Relaxed structures from a DFT study of Mo(NH3)Br adsorbed on Mo/N-terminated β-Mo2N(001)

They can include metastable forms and reference structures, such as a clean host or a free molecule. Learned potentials proposed many of the starting structures, and made any amorphous part.

A slab (BrH3Mo73N37), relaxed in rev-vdW-DF2 with the first 72 atoms held:
114
Lattice="12.0037 0 0 -3.0009 9.0027 0 0 0 27.5" pbc="T T F"
Mo 1.511 1.5 6
Mo 7.512 1.5 6
Mo -1.49 4.501 6
Mo 4.511 4.501 6
Mo 1.51 7.502 6
Mo 7.512 7.502 6
N 0.01 0 6.094
N 6.012 0 6.094
N 3.011 3.001 6.094
N 9.013 3.001 6.094
N 0.01 6.002 6.094
N 6.012 6.002 6.094
Mo 4.511 1.5 6.189
Mo 10.513 1.5 6.189
Mo 1.511 4.501 6.189
Mo 7.512 4.501 6.189
Mo -1.49 7.502 6.189
Mo 4.511 7.502 6.189
Mo 3.011 0 7.997
Mo 9.013 0 7.997
Mo 0.01 3.001 7.997
Mo 6.012 3.001 7.997
Mo 3.011 6.002 7.997
Mo 9.013 6.002 7.997
N 1.511 1.5 8.091
N 7.512 1.5 8.091
N -1.49 4.501 8.091
N 4.511 4.501 8.091
N 1.51 7.502 8.091
N 7.512 7.502 8.091
Mo 0.01 0 8.185
Mo 6.012 0 8.185
Mo 3.011 3.001 8.185
Mo 9.013 3.001 8.185
Mo 0.01 6.002 8.185
Mo 6.012 6.002 8.185
Mo 4.511 1.5 9.993
Mo 10.513 1.5 9.993
Mo 1.511 4.501 9.993
Mo 7.512 4.501 9.993
Mo -1.49 7.502 9.993
Mo 4.511 7.502 9.993
N 3.011 0 10.088
N 9.013 0 10.088
N 0.01 3.001 10.088
N 6.012 3.001 10.088
N 3.011 6.002 10.088
N 9.013 6.002 10.088
Mo 1.511 1.5 10.182
Mo 7.512 1.5 10.182
Mo -1.49 4.501 10.182
Mo 4.511 4.501 10.182
Mo 1.51 7.502 10.182
Mo 7.512 7.502 10.182
Mo 0.01 0 11.99
Mo 6.012 0 11.99
Mo 3.011 3.001 11.99
Mo 9.013 3.001 11.99
Mo 0.01 6.002 11.99
Mo 6.012 6.002 11.99
N 4.511 1.5 12.084
N 10.513 1.5 12.084
N 1.511 4.501 12.084
N 7.512 4.501 12.084
N -1.49 7.502 12.084
N 4.511 7.502 12.084
Mo 3.011 0 12.178
Mo 9.013 0 12.178
Mo 0.01 3.001 12.178
Mo 6.012 3.001 12.178
Mo 3.011 6.002 12.178
Mo 9.013 6.002 12.178
N 0.023 5.985 14.049
Mo 1.53 1.468 14.111
Mo 7.519 1.509 14.146
N 3.015 2.997 14.051
N 9.002 3.001 14.057
Mo 10.488 4.505 14.126
N 5.994 6.021 14.051
N -2.99 8.999 14.058
N 3.011 9 14.053
Mo 1.564 4.545 14.239
Mo 4.495 4.512 14.16
Mo 7.504 4.526 14.242
Mo -1.481 7.486 14.239
Mo 1.525 7.492 14.159
Mo 7.514 7.523 14.151
Mo 4.509 1.493 14.255
Mo 10.492 1.483 14.265
Mo 4.474 7.474 14.258
Mo 5.977 0.007 16.048
Mo 5.999 2.997 15.981
Mo 0.013 6.047 16.043
Mo 2.997 5.986 15.989
Mo 6.037 5.96 16.042
Mo 9.009 6.004 15.982
Mo 0.009 8.995 15.986
Mo 11.97 0.032 16.101
Mo 0.024 2.99 16.073
Mo 3.055 3.014 16.051
Mo 9.069 2.974 16.107
Mo 5.973 8.979 16.068
N 1.598 1.491 16.241
N 7.448 1.53 16.261
N 4.513 4.523 16.346
N -1.484 4.59 16.259
N 1.53 7.495 16.346
N 7.516 7.456 16.273
Mo 10.63 1.651 17.605
Br 5.934 8.924 18.738
N 11.184 2.292 19.692
H 0.182 2.132 19.838
H -0.982 3.3 19.786
H 10.663 1.806 20.428

A slab (BrH3Mo73N37), relaxed in rev-vdW-DF2 with the first 72 atoms held:
114
Lattice="12.0037 0 0 -3.0009 9.0027 0 0 0 27.5" pbc="T T F"
Mo 1.511 1.5 6
Mo 7.512 1.5 6
Mo -1.49 4.501 6
Mo 4.511 4.501 6
Mo 1.51 7.502 6
Mo 7.512 7.502 6
N 0.01 0 6.094
N 6.012 0 6.094
N 3.011 3.001 6.094
N 9.013 3.001 6.094
N 0.01 6.002 6.094
N 6.012 6.002 6.094
Mo 4.511 1.5 6.189
Mo 10.513 1.5 6.189
Mo 1.511 4.501 6.189
Mo 7.512 4.501 6.189
Mo -1.49 7.502 6.189
Mo 4.511 7.502 6.189
Mo 3.011 0 7.997
Mo 9.013 0 7.997
Mo 0.01 3.001 7.997
Mo 6.012 3.001 7.997
Mo 3.011 6.002 7.997
Mo 9.013 6.002 7.997
N 1.511 1.5 8.091
N 7.512 1.5 8.091
N -1.49 4.501 8.091
N 4.511 4.501 8.091
N 1.51 7.502 8.091
N 7.512 7.502 8.091
Mo 0.01 0 8.185
Mo 6.012 0 8.185
Mo 3.011 3.001 8.185
Mo 9.013 3.001 8.185
Mo 0.01 6.002 8.185
Mo 6.012 6.002 8.185
Mo 4.511 1.5 9.993
Mo 10.513 1.5 9.993
Mo 1.511 4.501 9.993
Mo 7.512 4.501 9.993
Mo -1.49 7.502 9.993
Mo 4.511 7.502 9.993
N 3.011 0 10.088
N 9.013 0 10.088
N 0.01 3.001 10.088
N 6.012 3.001 10.088
N 3.011 6.002 10.088
N 9.013 6.002 10.088
Mo 1.511 1.5 10.182
Mo 7.512 1.5 10.182
Mo -1.49 4.501 10.182
Mo 4.511 4.501 10.182
Mo 1.51 7.502 10.182
Mo 7.512 7.502 10.182
Mo 0.01 0 11.99
Mo 6.012 0 11.99
Mo 3.011 3.001 11.99
Mo 9.013 3.001 11.99
Mo 0.01 6.002 11.99
Mo 6.012 6.002 11.99
N 4.511 1.5 12.084
N 10.513 1.5 12.084
N 1.511 4.501 12.084
N 7.512 4.501 12.084
N -1.49 7.502 12.084
N 4.511 7.502 12.084
Mo 3.011 0 12.178
Mo 9.013 0 12.178
Mo 0.01 3.001 12.178
Mo 6.012 3.001 12.178
Mo 3.011 6.002 12.178
Mo 9.013 6.002 12.178
N 9.004 3.003 14.044
N 2.999 9.001 14.043
N 0.014 0.006 14.073
Mo 7.462 1.575 14.058
N 3.015 2.997 14.058
N 0.028 5.964 14.062
N 6.001 6.014 14.056
Mo 1.475 1.541 14.168
Mo 4.55 1.533 14.241
Mo 4.498 4.526 14.158
Mo 10.495 4.467 14.171
Mo -1.488 7.417 14.222
Mo 4.423 7.417 14.209
Mo 1.513 7.488 14.156
Mo 7.523 7.531 14.178
Mo 10.536 1.517 14.301
Mo 1.531 4.498 14.267
Mo 7.5 4.514 14.254
Mo 5.999 3.02 15.975
Mo 3.01 6.007 15.997
Mo 6.063 6.013 16.05
Mo 9.005 6.035 16.003
Mo 0.049 9 15.969
Mo 2.965 8.978 16.038
Mo 5.84 8.975 15.983
Mo 0.013 2.955 16.072
Mo 3.08 3.007 16.054
Mo 9.127 2.959 16.127
Mo 0.029 6.01 16.059
Mo -2.678 8.965 16.101
N 7.417 1.547 16.187
N 1.641 1.563 16.347
N -1.472 4.542 16.291
N 4.528 4.563 16.339
N 1.505 7.489 16.344
N 7.549 7.582 16.31
Mo 10.392 0.823 17.47
Br 9.293 2.787 18.792
H 7.46 7.691 19.207
N 7.277 8.682 19.403
H 6.339 8.756 19.81
H 7.953 8.997 20.106

A slab (BrH3Mo73N37), relaxed in rev-vdW-DF2 with the first 72 atoms held:
114
Lattice="12.0037 0 0 -3.0009 9.0027 0 0 0 27.5" pbc="T T F"
Mo 1.511 1.5 6
Mo 7.512 1.5 6
Mo -1.49 4.501 6
Mo 4.511 4.501 6
Mo 1.51 7.502 6
Mo 7.512 7.502 6
N 0.01 0 6.094
N 6.012 0 6.094
N 3.011 3.001 6.094
N 9.013 3.001 6.094
N 0.01 6.002 6.094
N 6.012 6.002 6.094
Mo 4.511 1.5 6.189
Mo 10.513 1.5 6.189
Mo 1.511 4.501 6.189
Mo 7.512 4.501 6.189
Mo -1.49 7.502 6.189
Mo 4.511 7.502 6.189
Mo 3.011 0 7.997
Mo 9.013 0 7.997
Mo 0.01 3.001 7.997
Mo 6.012 3.001 7.997
Mo 3.011 6.002 7.997
Mo 9.013 6.002 7.997
N 1.511 1.5 8.091
N 7.512 1.5 8.091
N -1.49 4.501 8.091
N 4.511 4.501 8.091
N 1.51 7.502 8.091
N 7.512 7.502 8.091
Mo 0.01 0 8.185
Mo 6.012 0 8.185
Mo 3.011 3.001 8.185
Mo 9.013 3.001 8.185
Mo 0.01 6.002 8.185
Mo 6.012 6.002 8.185
Mo 4.511 1.5 9.993
Mo 10.513 1.5 9.993
Mo 1.511 4.501 9.993
Mo 7.512 4.501 9.993
Mo -1.49 7.502 9.993
Mo 4.511 7.502 9.993
N 3.011 0 10.088
N 9.013 0 10.088
N 0.01 3.001 10.088
N 6.012 3.001 10.088
N 3.011 6.002 10.088
N 9.013 6.002 10.088
Mo 1.511 1.5 10.182
Mo 7.512 1.5 10.182
Mo -1.49 4.501 10.182
Mo 4.511 4.501 10.182
Mo 1.51 7.502 10.182
Mo 7.512 7.502 10.182
Mo 0.01 0 11.99
Mo 6.012 0 11.99
Mo 3.011 3.001 11.99
Mo 9.013 3.001 11.99
Mo 0.01 6.002 11.99
Mo 6.012 6.002 11.99
N 4.511 1.5 12.084
N 10.513 1.5 12.084
N 1.511 4.501 12.084
N 7.512 4.501 12.084
N -1.49 7.502 12.084
N 4.511 7.502 12.084
Mo 3.011 0 12.178
Mo 9.013 0 12.178
Mo 0.01 3.001 12.178
Mo 6.012 3.001 12.178
Mo 3.011 6.002 12.178
Mo 9.013 6.002 12.178
N 9.006 2.999 14.041
N 5.999 6.021 14.048
N 0.011 0.01 14.052
Mo 7.493 1.53 14.067
N 3.014 3.001 14.062
N 0.021 5.98 14.058
Mo 7.545 7.495 14.117
N 3.005 9 14.052
Mo 1.489 1.495 14.156
Mo 4.496 4.511 14.167
Mo 7.49 4.524 14.24
Mo 10.507 4.461 14.157
Mo 4.443 7.441 14.23
Mo -1.487 7.466 14.239
Mo 1.528 7.486 14.168
Mo 4.528 1.518 14.255
Mo 10.54 1.54 14.294
Mo 1.526 4.507 14.262
Mo 3.036 0 15.978
Mo 6.005 2.995 15.969
Mo 3.017 6.008 15.994
Mo 5.989 5.963 16.04
Mo 9.02 6.017 15.974
Mo 0.082 0.024 16.107
Mo 9.034 0.031 16.11
Mo 0.014 2.982 16.073
Mo 3.032 2.988 16.056
Mo 9.049 3.064 16.116
Mo -0.003 6.044 16.051
Mo 2.965 8.976 16.051
N 7.436 1.505 16.17
N 7.516 7.407 16.236
N 1.584 1.49 16.314
N -1.451 4.552 16.289
N 4.488 4.5 16.352
N 1.507 7.483 16.356
Mo 10.36 1.264 17.577
Br 8.864 3.163 18.774
N 10.37 0.319 19.627
H 7.682 8.349 19.552
H 9.43 0.326 20.035
H 10.998 0.804 20.276

A slab (BrH3Mo73N37), relaxed in rev-vdW-DF2 with the first 72 atoms held:
114
Lattice="12.0037 0 0 -3.0009 9.0027 0 0 0 27.5" pbc="T T F"
Mo 1.511 1.5 6
Mo 7.512 1.5 6
Mo -1.49 4.501 6
Mo 4.511 4.501 6
Mo 1.51 7.502 6
Mo 7.512 7.502 6
N 0.01 0 6.094
N 6.012 0 6.094
N 3.011 3.001 6.094
N 9.013 3.001 6.094
N 0.01 6.002 6.094
N 6.012 6.002 6.094
Mo 4.511 1.5 6.189
Mo 10.513 1.5 6.189
Mo 1.511 4.501 6.189
Mo 7.512 4.501 6.189
Mo -1.49 7.502 6.189
Mo 4.511 7.502 6.189
Mo 3.011 0 7.997
Mo 9.013 0 7.997
Mo 0.01 3.001 7.997
Mo 6.012 3.001 7.997
Mo 3.011 6.002 7.997
Mo 9.013 6.002 7.997
N 1.511 1.5 8.091
N 7.512 1.5 8.091
N -1.49 4.501 8.091
N 4.511 4.501 8.091
N 1.51 7.502 8.091
N 7.512 7.502 8.091
Mo 0.01 0 8.185
Mo 6.012 0 8.185
Mo 3.011 3.001 8.185
Mo 9.013 3.001 8.185
Mo 0.01 6.002 8.185
Mo 6.012 6.002 8.185
Mo 4.511 1.5 9.993
Mo 10.513 1.5 9.993
Mo 1.511 4.501 9.993
Mo 7.512 4.501 9.993
Mo -1.49 7.502 9.993
Mo 4.511 7.502 9.993
N 3.011 0 10.088
N 9.013 0 10.088
N 0.01 3.001 10.088
N 6.012 3.001 10.088
N 3.011 6.002 10.088
N 9.013 6.002 10.088
Mo 1.511 1.5 10.182
Mo 7.512 1.5 10.182
Mo -1.49 4.501 10.182
Mo 4.511 4.501 10.182
Mo 1.51 7.502 10.182
Mo 7.512 7.502 10.182
Mo 0.01 0 11.99
Mo 6.012 0 11.99
Mo 3.011 3.001 11.99
Mo 9.013 3.001 11.99
Mo 0.01 6.002 11.99
Mo 6.012 6.002 11.99
N 4.511 1.5 12.084
N 10.513 1.5 12.084
N 1.511 4.501 12.084
N 7.512 4.501 12.084
N -1.49 7.502 12.084
N 4.511 7.502 12.084
Mo 3.011 0 12.178
Mo 9.013 0 12.178
Mo 0.01 3.001 12.178
Mo 6.012 3.001 12.178
Mo 3.011 6.002 12.178
Mo 9.013 6.002 12.178
N 5.999 6.019 14.049
N 0.02 0 14.056
N 6.007 0.004 14.051
Mo 1.504 1.492 14.146
Mo 7.492 1.533 14.11
N 3.011 3.003 14.053
N 9.011 3.004 14.058
N 0.028 5.982 14.051
Mo 7.537 7.5 14.127
Mo -1.492 4.481 14.15
Mo 4.497 4.511 14.16
Mo 7.503 4.518 14.239
Mo -1.481 7.478 14.242
Mo 1.526 7.491 14.16
Mo 4.458 7.458 14.239
Mo 4.514 1.508 14.255
Mo 10.534 1.518 14.265
Mo 1.548 4.529 14.258
Mo 3.024 0.004 15.981
Mo 3.046 2.994 16.048
Mo 6.014 3.008 15.986
Mo -0.016 6.043 16.042
Mo 3.025 6.018 15.989
Mo 6.009 5.957 16.044
Mo 9.017 5.999 15.982
Mo 8.998 0.012 16.073
Mo 11.958 0.027 16.109
Mo 0.048 3.025 16.068
Mo 9.055 2.969 16.099
Mo 2.966 8.989 16.051
N 7.426 1.509 16.241
N 1.576 1.47 16.261
N -1.493 4.546 16.273
N 4.492 4.508 16.346
N 7.507 7.412 16.259
N 1.508 7.48 16.346
Mo 10.405 1.341 17.605
Br 0.084 3.084 18.738
N 9.885 0.67 19.691
H 7.01 8.658 19.752
H 8.896 0.864 19.877
H 10.449 1.116 20.422

A slab (BrH3Mo73N37), relaxed in rev-vdW-DF2 with the first 72 atoms held:
114
Lattice="12.0037 0 0 -3.0009 9.0027 0 0 0 27.5" pbc="T T F"
Mo 1.511 1.5 6
Mo 7.512 1.5 6
Mo -1.49 4.501 6
Mo 4.511 4.501 6
Mo 1.51 7.502 6
Mo 7.512 7.502 6
N 0.01 0 6.094
N 6.012 0 6.094
N 3.011 3.001 6.094
N 9.013 3.001 6.094
N 0.01 6.002 6.094
N 6.012 6.002 6.094
Mo 4.511 1.5 6.189
Mo 10.513 1.5 6.189
Mo 1.511 4.501 6.189
Mo 7.512 4.501 6.189
Mo -1.49 7.502 6.189
Mo 4.511 7.502 6.189
Mo 3.011 0 7.997
Mo 9.013 0 7.997
Mo 0.01 3.001 7.997
Mo 6.012 3.001 7.997
Mo 3.011 6.002 7.997
Mo 9.013 6.002 7.997
N 1.511 1.5 8.091
N 7.512 1.5 8.091
N -1.49 4.501 8.091
N 4.511 4.501 8.091
N 1.51 7.502 8.091
N 7.512 7.502 8.091
Mo 0.01 0 8.185
Mo 6.012 0 8.185
Mo 3.011 3.001 8.185
Mo 9.013 3.001 8.185
Mo 0.01 6.002 8.185
Mo 6.012 6.002 8.185
Mo 4.511 1.5 9.993
Mo 10.513 1.5 9.993
Mo 1.511 4.501 9.993
Mo 7.512 4.501 9.993
Mo -1.49 7.502 9.993
Mo 4.511 7.502 9.993
N 3.011 0 10.088
N 9.013 0 10.088
N 0.01 3.001 10.088
N 6.012 3.001 10.088
N 3.011 6.002 10.088
N 9.013 6.002 10.088
Mo 1.511 1.5 10.182
Mo 7.512 1.5 10.182
Mo -1.49 4.501 10.182
Mo 4.511 4.501 10.182
Mo 1.51 7.502 10.182
Mo 7.512 7.502 10.182
Mo 0.01 0 11.99
Mo 6.012 0 11.99
Mo 3.011 3.001 11.99
Mo 9.013 3.001 11.99
Mo 0.01 6.002 11.99
Mo 6.012 6.002 11.99
N 4.511 1.5 12.084
N 10.513 1.5 12.084
N 1.511 4.501 12.084
N 7.512 4.501 12.084
N -1.49 7.502 12.084
N 4.511 7.502 12.084
Mo 3.011 0 12.178
Mo 9.013 0 12.178
Mo 0.01 3.001 12.178
Mo 6.012 3.001 12.178
Mo 3.011 6.002 12.178
Mo 9.013 6.002 12.178
N 3.02 2.999 14.045
N 6.024 6.004 14.043
N -0.008 0.037 14.062
N 9.009 3.005 14.059
Mo 4.562 4.427 14.058
N 0.007 5.996 14.074
N 3.022 8.99 14.056
Mo 1.529 1.535 14.171
Mo 7.526 1.476 14.158
Mo -1.455 4.461 14.168
Mo 7.474 4.469 14.241
Mo 1.5 7.473 14.178
Mo 7.51 7.516 14.156
Mo -1.493 7.588 14.222
Mo 4.6 7.588 14.209
Mo 4.523 1.488 14.254
Mo 10.493 1.504 14.267
Mo 1.487 4.484 14.301
Mo 6.024 2.982 15.975
Mo 3.182 6.03 15.983
Mo 6.058 6.027 16.038
Mo 8.974 6.004 15.969
Mo 0.018 8.97 16.003
Mo 6.013 8.998 15.997
Mo 0.006 3.047 16.073
Mo 2.895 3.043 16.127
Mo 8.943 2.995 16.054
Mo -0.304 6.04 16.101
Mo 2.959 8.992 16.05
Mo 8.993 8.995 16.059
N 4.606 4.454 16.186
N 7.495 1.438 16.339
N 1.491 1.459 16.291
N 10.383 4.438 16.348
N 1.473 7.421 16.311
N 7.517 7.515 16.344
Mo 1.632 5.182 17.471
Br 2.729 3.218 18.791
H 1.54 7.318 19.201
N 1.748 6.333 19.401
H 2.695 6.283 19.791
H 1.091 6.008 20.117
